Relaxed point defects in Bi4Ti3O12 (Cc)

Each is one defect in a periodic cell, named by the atoms that it adds and removes. Nearby atoms may have rearranged, and its site needn't be the most stable one. Unless it was free, the lattice is the bulk crystal's, which may come from another functional.

O in place of one Bi atom (Bi31O97Ti24, charge -4, atomic moments summing to 0.9 μB), loosely relaxed in r2SCAN:
152
Lattice="0.0104 0 -10.9134 0.0052 -10.7933 -5.4567 -16.5912 2.6983 0.0072" pbc="T T T"
O -10.666 -8.08 -15.369
O -15.275 -8.148 -15.151
O -4.903 -9.029 -14.282
O -0.921 -9.752 -14.068
Ti -2.687 -9.457 -14.049
Ti -6.894 -9.346 -13.988
Ti -11.188 -4.197 -13.902
Bi -4.691 -6.762 -13.776
Bi -14.016 -6.754 -13.598
Bi 0.008 -6.688 -13.594
O -2.764 -7.809 -13.078
O -7.022 -7.865 -12.972
O -10.328 -5.603 -12.703
O -12.304 -5.212 -12.723
O -6.664 -5.203 -12.561
O -3.253 -5.229 -12.63
O -10.556 -2.813 -12.648
O -10.877 -8.281 -12.501
O -15.287 -8.113 -12.37
O -15.257 -5.392 -12.367
O -15.212 -2.714 -12.429
O -4.835 -7.132 -11.543
O -4.913 -1.758 -11.54
O -8.775 -1.012 -11.515
O -0.928 -6.436 -11.421
O -0.952 -1.031 -11.378
Ti -11.287 -6.789 -11.346
Ti -6.918 -6.77 -11.306
Ti -2.711 -6.781 -11.286
O -12.913 -1.587 -11.348
Ti -11.161 -1.392 -11.29
Ti -6.892 -1.397 -11.278
Ti -2.712 -1.369 -11.318
O -13.026 -7.128 -11.14
Bi -9.208 -4.279 -11.111
Bi -4.819 -9.427 -11.048
O -8.695 -6.52 -10.952
Bi -4.766 -4.087 -11.027
Bi -14.001 -4.082 -10.928
Bi -16.579 -1.419 -10.867
Bi -14.02 1.332 -10.907
Bi -0.025 -9.533 -10.84
O -6.932 -8.429 -10.351
O -2.725 -8.376 -10.312
O -7.062 -2.967 -10.314
O -2.767 -2.979 -10.313
O -10.902 0.123 -10.181
O -10.974 -5.267 -10.106
O -10.658 -7.99 -9.85
O -6.372 -5.575 -9.89
O -3.244 -5.571 -9.892
O -10.623 -2.663 -9.919
O -6.518 -0.196 -9.915
O -3.262 -0.17 -9.897
O -15.256 -2.711 -9.68
O -15.273 -0.032 -9.653
O -15.266 -8.118 -9.644
O -15.271 -5.432 -9.646
O -4.885 -9.047 -8.802
O -8.752 -4.457 -8.77
O -4.894 -3.631 -8.801
O -8.777 0.986 -8.762
O -0.952 -9.789 -8.645
Ti -2.726 -9.454 -8.571
Ti -6.885 -9.426 -8.569
O -0.939 -4.347 -8.643
Ti -6.886 -4.054 -8.573
Ti -2.706 -4.012 -8.566
O -12.973 1.46 -8.636
Ti -11.205 -4.048 -8.546
O -12.945 -3.851 -8.533
Ti -11.214 1.412 -8.529
Bi -9.225 -6.727 -8.372
Bi -9.164 -1.311 -8.356
Bi -4.78 -6.728 -8.312
Bi -4.791 -1.313 -8.338
Bi -14.028 -6.728 -8.18
Bi -14.027 -1.34 -8.195
Bi -16.571 -3.994 -8.114
Bi -0.002 -1.301 -8.142
O -7.071 -7.845 -7.607
O -2.766 -7.833 -7.578
O -7.092 -2.451 -7.614
O -2.75 -2.419 -7.578
O -10.945 -0.219 -7.503
O -10.95 -5.583 -7.399
O -10.662 -8.23 -7.153
O -6.516 -5.232 -7.172
O -3.265 -5.228 -7.163
O -10.569 -2.792 -7.191
O -6.462 0.182 -7.2
O -3.263 0.159 -7.182
O -15.262 -2.67 -6.958
O -15.255 -8.09 -6.946
O -15.283 -5.409 -6.94
O -15.278 0 -6.941
O -4.928 -7.149 -6.061
O -4.92 -1.776 -6.102
O -8.758 -0.909 -6.125
O -8.802 -6.479 -6.034
Ti -2.705 -6.784 -5.862
O -0.939 -6.457 -5.916
O -12.929 -1.59 -5.872
Ti -6.884 -1.366 -5.853
Ti -11.175 -1.343 -5.859
O -0.959 -1.045 -5.886
O -12.939 -6.983 -5.829
Ti -11.196 -6.794 -5.767
Ti -6.939 -6.758 -5.815
Ti -2.732 -1.36 -5.843
Bi -4.8 -9.446 -5.598
Bi -4.773 -4.072 -5.577
Bi -9.202 1.413 -5.603
Bi -9.194 -4.101 -5.526
Bi -16.521 -6.774 -5.422
Bi -13.895 -3.955 -5.384
Bi -16.563 -1.38 -5.437
Bi -13.994 1.392 -5.431
O -7.054 -8.374 -4.865
O -2.774 -8.383 -4.863
O -7.12 -2.925 -4.893
O -2.807 -2.986 -4.848
O -10.959 0.226 -4.776
O -11.026 -5.205 -4.661
O -6.586 -5.542 -4.458
O -10.519 -2.534 -4.522
O -6.496 -0.211 -4.451
O -3.259 -5.581 -4.436
O -3.277 -0.179 -4.442
O -15.18 -5.408 -4.179
O -15.262 -2.686 -4.243
O -15.29 -0.011 -4.206
O -12.857 -3.451 -3.428
O -8.781 1.05 -3.385
O -8.84 -4.167 -3.34
O -4.965 -3.68 -3.343
O -0.941 -4.378 -3.162
Ti -6.972 -4.099 -3.092
Ti -2.703 -4.042 -3.118
Ti -11.214 1.337 -3.095
O -12.966 1.498 -3.141
Bi -9.147 -1.425 -2.873
Bi -4.82 -1.386 -2.862
Bi -13.968 -1.375 -2.753
Bi -16.586 1.369 -2.667
O -7.062 -2.437 -2.152
O -2.783 -2.436 -2.13
O -10.952 -0.235 -2.036
O -6.528 0.177 -1.736
O -3.278 0.158 -1.71
O -15.29 0.003 -1.444
Bi -9.18 1.352 -0.071

Ti in place of one O atom (Bi32O95Ti25, charge +2), loosely relaxed in r2SCAN:
152
Lattice="0.0104 0 -10.9134 0.0052 -10.7933 -5.4567 -16.5912 2.6983 0.0072" pbc="T T T"
O -10.541 -7.966 -15.358
O -15.26 -8.146 -15.183
O -4.988 -9.006 -14.263
O -0.949 -9.689 -13.994
Ti -6.917 -9.43 -13.989
Ti -2.716 -9.429 -14.045
Bi -9.115 -6.73 -13.802
Bi -4.73 -6.748 -13.769
Bi -16.327 -4.132 -13.569
Bi -13.282 -6.898 -13.399
O -7.213 -7.903 -12.966
O -2.884 -7.833 -12.975
O -11.019 -5.606 -13.004
O -10.576 -8.204 -12.678
O -6.779 -5.248 -12.597
O -3.256 -5.224 -12.577
O -10.542 -2.799 -12.622
O -14.999 -8.123 -12.386
O -14.885 -5.384 -12.398
O -15.186 -2.67 -12.347
O -5.043 -7.057 -11.525
O -8.987 -6.452 -11.479
O -4.995 -1.756 -11.501
O -8.834 -0.989 -11.5
O -0.958 -1.111 -11.439
Ti -6.913 -6.761 -11.262
Ti -10.977 -6.702 -11.257
Ti -2.719 -6.686 -11.284
Ti -2.699 -1.373 -11.323
Ti -11.114 -1.318 -11.286
Ti -6.913 -1.341 -11.262
O -0.966 -6.521 -11.228
O -12.887 -1.553 -11.25
Bi -1.085 -9.612 -11.119
Bi -4.849 -9.458 -11.041
Ti -14.96 -6.653 -10.957
Bi -9.084 -4.001 -11.034
Bi -4.745 -4.035 -11.028
Bi -13.698 -3.74 -10.861
Bi -16.523 -1.4 -10.876
Bi -14 1.35 -10.904
O -7.147 -8.332 -10.271
O -2.851 -2.972 -10.279
O -2.992 -8.258 -10.209
O -11.14 -5.167 -10.246
O -7.237 -2.878 -10.219
O -10.96 0.227 -10.216
O -10.823 -7.974 -9.905
O -6.706 -5.567 -9.875
O -3.325 -5.513 -9.856
O -10.522 -2.592 -9.92
O -6.578 -0.127 -9.913
O -3.279 -0.148 -9.89
O -15.005 -8.092 -9.711
O -14.924 -5.357 -9.647
O -15.187 -2.672 -9.647
O -15.253 -0.013 -9.611
O -1.123 -9.793 -8.869
O -4.982 -9.06 -8.752
O -8.903 -4.433 -8.775
O -5.033 -3.68 -8.803
O -8.833 0.991 -8.786
O -0.953 -4.427 -8.593
Ti -2.684 -4.069 -8.566
O -12.849 -3.622 -8.61
Ti -11.114 1.32 -8.557
O -12.873 1.609 -8.559
Ti -6.919 -9.434 -8.535
Ti -2.875 -9.43 -8.509
Ti -11.126 -4.031 -8.538
Ti -6.926 -4.05 -8.529
Bi -4.74 -1.333 -8.366
Bi -9.139 -6.75 -8.298
Bi -4.775 -6.716 -8.307
Bi -9.11 -1.34 -8.303
Bi -16.439 -4.029 -8.18
Bi -16.385 1.472 -8.182
Bi -13.961 -1.36 -8.146
Bi -13.792 -6.815 -7.976
O -2.841 -2.446 -7.57
O -7.174 -7.873 -7.539
O -2.858 -7.847 -7.511
O -11.042 -5.621 -7.504
O -7.242 -2.526 -7.491
O -10.979 -0.221 -7.47
O -10.585 -8.21 -7.173
O -6.596 -5.24 -7.157
O -10.562 -2.793 -7.154
O -6.566 0.137 -7.195
O -3.389 0.128 -7.197
O -3.32 -5.245 -7.135
O -15.229 -8.082 -6.953
O -15.16 -5.422 -6.919
O -15.212 -2.713 -6.924
O -15.237 -0.011 -6.88
O -8.864 -6.393 -6.094
O -4.989 -1.811 -6.099
O -4.996 -7.126 -6.047
O -8.814 -0.935 -6.044
O -12.894 -7.044 -5.869
O -0.944 -6.449 -5.948
Ti -2.825 -1.455 -5.858
Ti -6.918 -6.76 -5.809
Ti -2.692 -6.751 -5.841
Ti -11.141 -6.732 -5.821
O -12.942 -1.512 -5.813
Ti -6.891 -1.379 -5.817
Ti -11.184 -1.336 -5.822
O -1.042 -1.054 -5.827
Bi -4.777 -9.435 -5.569
Bi -4.807 -4.123 -5.565
Bi -9.123 -4.039 -5.584
Bi -9.145 1.294 -5.582
Bi -13.927 1.124 -5.453
Bi -16.466 -6.743 -5.385
Bi -13.959 -4.04 -5.389
Bi -16.576 -1.455 -5.403
O -2.833 -8.356 -4.808
O -7.193 -8.293 -4.794
O -11.004 -5.155 -4.786
O -2.876 -3 -4.826
O -7.185 -2.878 -4.767
O -10.993 0.212 -4.736
O -10.557 -2.565 -4.457
O -3.425 -0.167 -4.476
O -6.559 -0.145 -4.466
O -3.281 -5.573 -4.404
O -6.652 -5.546 -4.445
O -15.285 -5.32 -4.24
O -15.233 -2.692 -4.168
O -15.264 -0.031 -4.179
O -8.876 -4.376 -3.342
O -5.018 -3.703 -3.301
O -8.843 1.029 -3.348
O -0.95 -4.312 -3.183
Ti -2.693 -4.058 -3.104
Ti -11.162 -4.006 -3.123
Ti -6.953 -4.05 -3.057
O -12.895 -3.682 -3.14
Ti -11.22 1.335 -3.071
O -12.959 1.454 -2.955
Bi -4.805 -1.404 -2.856
Bi -9.132 -1.335 -2.862
Bi -13.991 -1.328 -2.715
Bi -16.518 1.424 -2.708
O -2.872 -2.435 -2.114
O -7.189 -2.494 -2.045
O -10.955 -0.234 -2.016
O -3.33 0.14 -1.685
O -6.634 0.151 -1.717
O -15.293 0.011 -1.444
Bi -9.131 1.347 -0.143

Ti in place of one O atom (Bi32O95Ti25, charge +4), loosely relaxed in r2SCAN:
152
Lattice="0.0104 0 -10.9134 0.0052 -10.7933 -5.4567 -16.5912 2.6983 0.0072" pbc="T T T"
O -10.527 -7.973 -15.344
O -15.224 -8.112 -15.209
O -4.982 -9.008 -14.249
Bi -13.775 -6.839 -14.092
O -0.93 -9.712 -14.019
Ti -6.916 -9.408 -13.965
Ti -2.692 -9.43 -14.047
Bi -9.181 -6.728 -13.855
Bi -4.725 -6.748 -13.783
Bi -16.416 -4.084 -13.528
O -7.23 -7.868 -12.962
O -2.841 -7.823 -12.999
O -11.047 -5.618 -12.918
O -10.661 -8.173 -12.631
O -6.716 -5.232 -12.565
O -3.271 -5.227 -12.576
O -10.609 -2.786 -12.607
O -14.951 -8.06 -12.499
O -14.91 -5.385 -12.451
O -15.22 -2.685 -12.349
O -5.004 -7.1 -11.513
O -4.955 -1.745 -11.499
O -8.815 -1.035 -11.49
O -8.953 -6.434 -11.388
O -0.951 -1.032 -11.438
Ti -6.857 -6.77 -11.254
Ti -2.726 -6.69 -11.304
O -0.952 -6.514 -11.322
Ti -2.703 -1.376 -11.301
Ti -11.151 -1.304 -11.27
Ti -6.894 -1.325 -11.26
Ti -10.79 -6.661 -11.243
O -12.931 -1.469 -11.215
Bi -1.072 -9.617 -11.055
Bi -4.823 -9.493 -11.053
Ti -14.856 -6.7 -11.091
Bi -4.763 -4.033 -11.023
Bi -9.076 -3.918 -11.003
Bi -14.012 1.233 -10.964
Bi -16.559 -1.431 -10.88
Bi -13.708 -3.766 -10.828
O -7.14 -8.334 -10.266
O -2.912 -8.305 -10.257
O -2.804 -2.975 -10.279
O -11.109 -5.179 -10.192
O -7.18 -2.895 -10.235
O -10.935 0.218 -10.179
O -10.785 -7.976 -9.888
O -6.624 -5.57 -9.861
O -3.312 -5.534 -9.864
O -10.54 -2.583 -9.901
O -3.273 -0.157 -9.881
O -6.574 -0.131 -9.895
O -15.013 -8.096 -9.783
O -14.791 -5.433 -9.714
O -15.205 -2.679 -9.649
O -15.293 -0.001 -9.632
O -1.092 -9.808 -8.843
O -4.95 -9.056 -8.762
O -8.868 -4.416 -8.763
O -4.994 -3.646 -8.796
O -8.83 1.006 -8.762
O -12.917 1.597 -8.715
O -0.959 -4.452 -8.572
Ti -2.705 -4.068 -8.56
O -12.861 -3.612 -8.593
Ti -6.904 -9.429 -8.533
Ti -2.879 -9.427 -8.491
Ti -11.138 -4.016 -8.517
Ti -6.911 -4.029 -8.516
Ti -11.174 1.35 -8.537
Bi -4.74 -1.324 -8.35
Bi -9.14 -6.733 -8.256
Bi -4.802 -6.7 -8.309
Bi -9.136 -1.298 -8.275
Bi -13.997 -1.332 -8.169
Bi -16.552 -3.964 -8.136
Bi -16.433 1.444 -8.123
Bi -13.88 -6.762 -8.04
O -2.813 -2.436 -7.576
O -7.148 -7.857 -7.542
O -2.821 -7.836 -7.537
O -7.197 -2.491 -7.506
O -11.043 -5.59 -7.444
O -11.003 -0.192 -7.434
O -6.565 0.162 -7.164
O -3.329 0.165 -7.171
O -10.634 -8.192 -7.145
O -6.558 -5.226 -7.147
O -3.332 -5.239 -7.139
O -10.579 -2.778 -7.135
O -15.268 -8.078 -6.981
O -15.222 -5.396 -6.941
O -15.252 -2.672 -6.933
O -15.26 0.026 -6.864
O -8.834 -6.388 -6.062
O -4.952 -1.786 -6.081
O -4.971 -7.14 -6.043
O -0.952 -6.447 -5.989
O -8.808 -0.954 -6.02
Ti -2.826 -1.479 -5.85
O -1.023 -1.039 -5.885
Ti -6.905 -6.766 -5.795
Ti -2.723 -6.764 -5.843
Ti -11.177 -6.727 -5.812
O -12.967 -1.525 -5.775
Ti -11.201 -1.352 -5.799
Ti -6.883 -1.38 -5.804
O -12.941 -6.966 -5.692
Bi -4.788 -9.45 -5.558
Bi -4.819 -4.127 -5.558
Bi -9.15 1.283 -5.561
Bi -16.535 -6.773 -5.475
Bi -13.97 -3.975 -5.456
Bi -9.127 -4.033 -5.549
Bi -0.034 -4.165 -5.395
Bi -13.895 1.058 -5.371
O -2.813 -8.365 -4.829
O -7.19 -8.293 -4.785
O -2.819 -3.013 -4.82
O -7.148 -2.905 -4.781
O -10.95 -5.209 -4.707
O -10.984 0.191 -4.704
O -3.364 -0.173 -4.481
O -6.602 -5.552 -4.429
O -3.287 -5.586 -4.409
O -10.585 -2.593 -4.436
O -6.544 -0.157 -4.445
O -15.198 -5.438 -4.247
O -15.269 -2.742 -4.193
O -15.274 -0.076 -4.162
O -8.848 -4.384 -3.31
O -4.98 -3.69 -3.29
O -8.826 1.016 -3.335
O -0.954 -4.404 -3.162
O -12.927 -3.773 -3.204
Ti -2.699 -4.062 -3.089
Ti -11.194 -4.029 -3.08
Ti -11.219 1.342 -3.065
Ti -6.927 -4.051 -3.036
O -12.974 1.378 -3.021
Bi -4.793 -1.406 -2.849
Bi -9.148 -1.331 -2.845
Bi -14.024 -1.364 -2.721
Bi 0.002 -1.275 -2.696
O -7.143 -2.471 -2.063
O -2.816 -2.43 -2.111
O -10.931 -0.199 -1.972
O -6.608 0.169 -1.699
O -3.315 0.155 -1.675
O -15.336 -0.016 -1.463
Bi -9.143 1.33 -0.119

Ti in place of one O atom (Bi32O95Ti25, charge +6), loosely relaxed in r2SCAN:
152
Lattice="0.0104 0 -10.9134 0.0052 -10.7933 -5.4567 -16.5912 2.6983 0.0072" pbc="T T T"
O -10.676 -8.011 -15.309
O -15.18 -8.168 -15.175
O -2.765 -7.99 -14.719
Ti -2.616 -9.723 -14.101
O -5.043 -9.122 -14.142
O -0.848 -9.862 -14.025
Ti -6.979 -9.474 -13.954
Bi -5.072 -6.854 -13.757
Bi -9.259 -6.697 -13.769
Bi -13.824 -6.955 -13.678
Bi -16.088 -4.229 -13.631
O -7.164 -7.802 -13.063
O -2.931 -6.06 -12.821
O -11.006 -5.58 -12.843
O -10.596 -8.193 -12.582
O -6.564 -5.205 -12.616
O -10.668 -2.791 -12.57
O -15.182 -8.16 -12.436
O -14.985 -5.481 -12.356
O -15.147 -2.741 -12.383
O -5.018 -7.198 -11.52
O -8.846 -6.378 -11.495
O -4.967 -1.695 -11.507
O -8.819 -1.015 -11.486
Ti -2.66 -1.293 -11.371
O -0.921 -0.984 -11.386
O -12.933 -7.075 -11.284
Ti -6.979 -6.769 -11.281
Ti -6.955 -1.389 -11.286
Ti -11.218 -6.781 -11.241
O -12.99 -1.553 -11.212
Ti -11.259 -1.373 -11.226
Bi -4.79 -9.437 -11.061
Ti -2.614 -6.675 -11.058
Bi -9.268 -4.085 -11.038
Bi -4.832 -3.917 -11.025
Bi -13.994 1.241 -10.996
Bi -9.25 1.297 -11.012
Bi -16.499 -6.863 -10.933
O -0.849 -6.505 -10.922
Bi -13.871 -4.034 -10.889
Bi -16.534 -1.464 -10.883
O -2.843 -8.421 -10.396
O -2.808 -2.899 -10.351
O -7.226 -8.316 -10.277
O -7.09 -2.992 -10.344
O -10.997 -5.231 -10.11
O -10.984 0.169 -10.115
O -10.611 -8.026 -9.851
O -6.557 -5.592 -9.872
O -3.3 -5.443 -9.882
O -6.613 -0.164 -9.895
O -3.221 -0.083 -9.947
O -10.65 -2.613 -9.835
O -15.217 -8.135 -9.695
O -15.188 -5.416 -9.659
O -15.197 -2.732 -9.656
O -15.214 -0.061 -9.682
O -4.972 -3.567 -8.86
O -4.995 -9.022 -8.846
O -8.819 -4.374 -8.753
O -8.868 1.039 -8.785
O -0.932 -9.758 -8.715
O -0.921 -4.218 -8.687
Ti -2.656 -3.886 -8.655
Ti -2.683 -9.473 -8.633
Ti -6.977 -9.407 -8.577
Ti -6.976 -4.001 -8.571
Bi -5.063 -6.753 -8.478
Ti -11.236 -4.041 -8.496
O -12.974 -3.863 -8.49
Ti -11.216 1.338 -8.508
O -12.959 1.519 -8.468
Bi -16.46 -4.103 -8.365
Bi -9.249 -6.727 -8.29
Bi -4.864 -1.375 -8.296
Bi -9.239 -1.337 -8.256
Bi -13.95 -6.795 -8.206
Bi -13.995 -1.37 -8.197
Bi -16.505 1.363 -8.23
O -7.033 -7.758 -7.623
O -2.652 -7.825 -7.607
O -7.102 -2.448 -7.582
O -2.826 -2.289 -7.622
O -10.942 -5.563 -7.367
O -10.951 -0.178 -7.36
O -6.481 -5.192 -7.172
O -3.231 -5.107 -7.211
O -10.661 -8.167 -7.127
O -10.651 -2.794 -7.116
O -6.768 0.179 -7.102
O -3.237 0.293 -7.072
O -15.224 -8.113 -6.974
O -15.229 -5.42 -6.949
O -15.276 -2.745 -6.948
O -15.256 -0.046 -6.922
Ti -2.944 -6.61 -6.279
O -4.829 -7.167 -6.102
O -5.008 -1.668 -6.098
O -8.769 -6.421 -6.014
O -8.863 -1.119 -5.963
Ti -2.664 -1.226 -5.913
O -0.916 -0.965 -5.9
O -12.992 -6.913 -5.839
Ti -11.264 -6.768 -5.783
Ti -6.934 -6.742 -5.834
O -12.988 -1.573 -5.796
Ti -11.254 -1.376 -5.766
Ti -6.977 -1.321 -5.783
Bi -5.056 -3.956 -5.65
Bi -5.054 -9.506 -5.56
Bi -13.952 -4.057 -5.573
Bi -9.258 1.303 -5.551
Bi -16.444 -6.846 -5.487
Bi -9.251 -4.065 -5.533
Bi -16.487 -1.413 -5.522
Bi -13.985 1.31 -5.493
O -1.256 -6.509 -5.408
O -7.03 -8.35 -4.896
O -7.029 -2.99 -4.863
O -2.753 -2.872 -4.93
O -10.952 -5.239 -4.639
O -10.984 0.153 -4.629
O -6.532 -5.552 -4.452
O -3.481 -5.474 -4.483
O -10.674 -2.634 -4.386
O -6.662 -0.186 -4.359
O -3.307 -0.157 -4.424
O -15.099 -5.472 -4.215
O -15.218 -2.753 -4.227
O -15.282 -0.065 -4.215
Ti -2.066 -6.244 -3.684
O -1.235 -4.563 -3.288
O -8.791 -4.343 -3.274
Ti -2.902 -3.66 -3.339
O -4.871 -3.616 -3.294
O -8.842 1.03 -3.216
Ti -11.292 -4.035 -3.052
Ti -6.938 -4.003 -3.059
O -13.008 -3.825 -3.072
O -12.991 1.534 -3.069
Ti -11.258 1.35 -3.04
Bi -13.989 -1.357 -2.784
Bi -9.269 -1.317 -2.824
Bi -4.88 -1.159 -2.842
Bi -16.528 1.392 -2.755
O -7.116 -2.394 -2.136
O -2.751 -2.333 -2.133
O -11.004 -0.177 -1.909
O -3.338 0.211 -1.729
O -6.523 0.253 -1.657
O -15.262 -0.015 -1.51

Ti in place of one O atom (Bi32O95Ti25, charge -2), loosely relaxed in r2SCAN:
152
Lattice="0.0104 0 -10.9134 0.0052 -10.7933 -5.4567 -16.5912 2.6983 0.0072" pbc="T T T"
O -7.275 -8.315 -15.657
O -10.681 -7.962 -15.376
O -15.186 -8.137 -15.238
O -0.817 -9.901 -14.254
O -5.126 -9.33 -14.218
Ti -6.999 -9.492 -14.053
Ti -2.455 -9.38 -13.876
Bi -9.362 -6.743 -13.859
Bi -16.404 -4.118 -13.828
Bi -13.895 -6.853 -13.668
O -7.599 -8.001 -12.969
Bi -4.719 -6.945 -13.025
O -11.172 -5.618 -13
O -10.656 -8.236 -12.656
O -1.801 -8.071 -12.654
O -10.654 -2.761 -12.681
O -15.242 -8.126 -12.497
O -15.217 -5.411 -12.452
O -2.384 -5.18 -12.448
O -7.175 -4.966 -12.425
O -15.245 -2.736 -12.443
Ti -7.143 -6.727 -11.572
O -5.032 -1.625 -11.523
O -8.949 -0.978 -11.541
O -12.999 -7.033 -11.433
O -9.123 -6.388 -11.438
O -12.967 -1.658 -11.402
Bi -4.912 -9.854 -11.264
Ti -2.309 -6.768 -11.328
Ti -11.227 -6.71 -11.269
Ti -11.217 -1.369 -11.318
Ti -6.916 -1.364 -11.289
Ti -2.629 -1.356 -11.265
O -0.881 -1.101 -11.303
Bi -4.75 -4.279 -11.066
Bi -9.105 -4.081 -11.113
Bi -13.951 -4.019 -11.024
Bi -13.959 1.318 -11.014
Bi -16.507 -6.736 -10.936
Bi -16.515 -1.469 -10.894
O -0.674 -6.505 -10.636
O -6.935 -8.215 -10.301
Ti -5.007 -7.35 -10.3
O -7.186 -2.988 -10.304
O -11.141 0.249 -10.303
O -11.196 -5.139 -10.246
O -2.804 -2.893 -10.182
O -3.063 -8.074 -10.142
O -6.244 -5.721 -10.044
O -10.723 -7.96 -9.906
O -10.672 -2.561 -9.897
O -3.217 -0.137 -9.88
O -3.33 -5.503 -9.817
O -6.881 -0.261 -9.835
O -15.229 -8.09 -9.742
O -15.181 -5.397 -9.716
O -15.128 -2.693 -9.684
O -15.195 -0.024 -9.723
O -8.766 -4.568 -8.911
O -9.029 0.942 -8.86
O -4.975 -9.05 -8.784
O -5.002 -3.658 -8.773
O -0.981 -9.301 -8.718
Ti -2.766 -9.313 -8.573
O -0.913 -4.299 -8.628
Ti -11.238 -4.051 -8.6
Ti -2.668 -4.05 -8.596
Ti -11.23 1.325 -8.585
O -12.979 1.641 -8.589
Ti -6.849 -9.389 -8.488
Ti -6.912 -4.012 -8.539
O -12.966 -3.782 -8.498
Bi -16.482 -4.092 -8.368
Bi -4.624 -1.415 -8.357
Bi -9.19 -1.329 -8.382
Bi -9.146 -6.817 -8.309
Bi -16.459 1.332 -8.317
Bi -13.941 -6.82 -8.232
Bi -13.896 -1.406 -8.204
Bi -4.744 -6.557 -7.778
O -11.106 -0.265 -7.569
O -7.093 -7.824 -7.469
O -10.996 -5.621 -7.534
O -7.3 -2.553 -7.532
O -2.844 -2.446 -7.501
O -10.695 -8.209 -7.191
O -2.94 -7.877 -7.24
O -10.603 -2.834 -7.206
O -3.146 0.129 -7.16
O -6.58 -5.231 -7.142
O -6.805 0.183 -7.108
O -15.219 -8.144 -7.033
O -15.179 -5.438 -6.998
O -3.187 -5.206 -7.003
O -15.197 -2.714 -6.994
O -15.178 -0.013 -6.998
O -8.919 -6.434 -6.078
O -5.106 -1.829 -6.099
O -8.955 -0.965 -6.107
O -12.982 -7.002 -5.945
Ti -11.241 -6.741 -5.891
O -12.944 -1.602 -5.91
Ti -11.195 -1.343 -5.878
Ti -7.023 -1.388 -5.8
Ti -2.599 -1.338 -5.788
O -0.852 -1.233 -5.816
O -5.024 -6.984 -5.72
Ti -7.026 -6.743 -5.659
O -0.836 -6.546 -5.663
Bi -16.494 -6.866 -5.568
Ti -2.569 -6.69 -5.608
Bi -9.232 -4.07 -5.589
Bi -13.985 -4.04 -5.599
Bi -16.446 -1.342 -5.562
Bi -9.128 1.342 -5.587
Bi -13.952 1.415 -5.554
Bi -4.565 -9.386 -5.467
Bi -4.715 -4.022 -5.337
O -11.105 -5.177 -4.8
O -7.336 -2.873 -4.769
O -10.999 0.246 -4.807
O -2.964 -2.834 -4.691
O -2.807 -8.302 -4.561
O -10.675 -2.571 -4.499
O -6.934 -5.491 -4.354
O -6.764 -0.174 -4.431
O -3.102 -0.06 -4.425
O -15.234 -5.413 -4.28
O -3.024 -5.395 -4.294
O -15.197 -2.675 -4.299
O -15.172 0.025 -4.298
O -9.063 -4.292 -3.341
O -0.718 -3.858 -3.277
O -8.842 1.173 -3.335
O -5.153 -3.666 -3.18
O -12.999 1.597 -3.173
Ti -11.241 -4.016 -3.123
Ti -7.096 -3.984 -3.059
O -12.99 -3.709 -3.108
Ti -11.253 1.366 -3.144
Ti -2.454 -4.049 -3.013
Bi -9.198 -1.28 -2.881
Bi -16.456 1.215 -2.851
Bi -13.931 -1.452 -2.781
Bi -4.647 -1.348 -2.793
O -7.323 -2.376 -2.096
O -11.076 -0.185 -2.069
O -2.87 -2.44 -2.027
O -6.684 0.219 -1.665
O -3.212 0.165 -1.699
O -15.225 -0.028 -1.542
Bi -9.231 1.276 -0.165
